Relaxed crystal structures

Ca3SiBr2 (Immm), relaxed in r2SCAN:
{"group": "Immm", "cell": {"a": 4.379, "b": 5.897, "c": 13.489}, "sites": [["Ca", "2a", 0, 0, 0], ["Ca", "4i", 0, 0, 0.3611], ["Si", "2d", 0.5, 0, 0.5], ["Br", "4j", 0.5, 0, 0.1805]]}

CaTe (Fm-3m), relaxed in r2SCAN:
{"group": "Fm-3m", "cell": {"a": 6.382}, "sites": [["Ca", "4a", 0, 0, 0], ["Te", "4b", 0.5, 0.5, 0.5]]}

Ca2NF (R-3m), relaxed in r2SCAN:
{"group": "R-3m", "cell": {"a": 3.519, "c": 17.109}, "sites": [["Ca", "6c", 0, 0, 0.2603], ["N", "3a", 0, 0, 0], ["F", "3b", 0, 0, 0.5]]}

SrCaS2 (P4/mmm), relaxed in r2SCAN:
{"group": "P4/mmm", "cell": {"a": 4.162, "c": 5.882}, "sites": [["Sr", "1a", 0, 0, 0], ["Ca", "1d", 0.5, 0.5, 0.5], ["S", "1b", 0, 0, 0.5], ["S", "1c", 0.5, 0.5, 0]]}

Ca3CdO4 (Cmmm), relaxed in r2SCAN:
{"group": "Cmmm", "cell": {"a": 6.715, "b": 9.538, "c": 3.382}, "sites": [["Ca", "2a", 0, 0, 0], ["Ca", "4f", 0.25, 0.25, 0.5], ["Cd", "2b", 0.5, 0, 0], ["O", "4h", 0.2478, 0, 0.5], ["O", "4i", 0, 0.2473, 0]]}

SrCaO2 (P4/mmm), relaxed in r2SCAN:
{"group": "P4/mmm", "cell": {"a": 3.534, "c": 4.993}, "sites": [["Sr", "1a", 0, 0, 0], ["Ca", "1d", 0.5, 0.5, 0.5], ["O", "1b", 0, 0, 0.5], ["O", "1c", 0.5, 0.5, 0]]}

CaCN2 (R-3m), relaxed in r2SCAN:
{"group": "R-3m", "cell": {"a": 3.683, "c": 14.795}, "sites": [["Ca", "3a", 0, 0, 0], ["C", "3b", 0, 0, 0.5], ["N", "6c", 0, 0, 0.417]]}
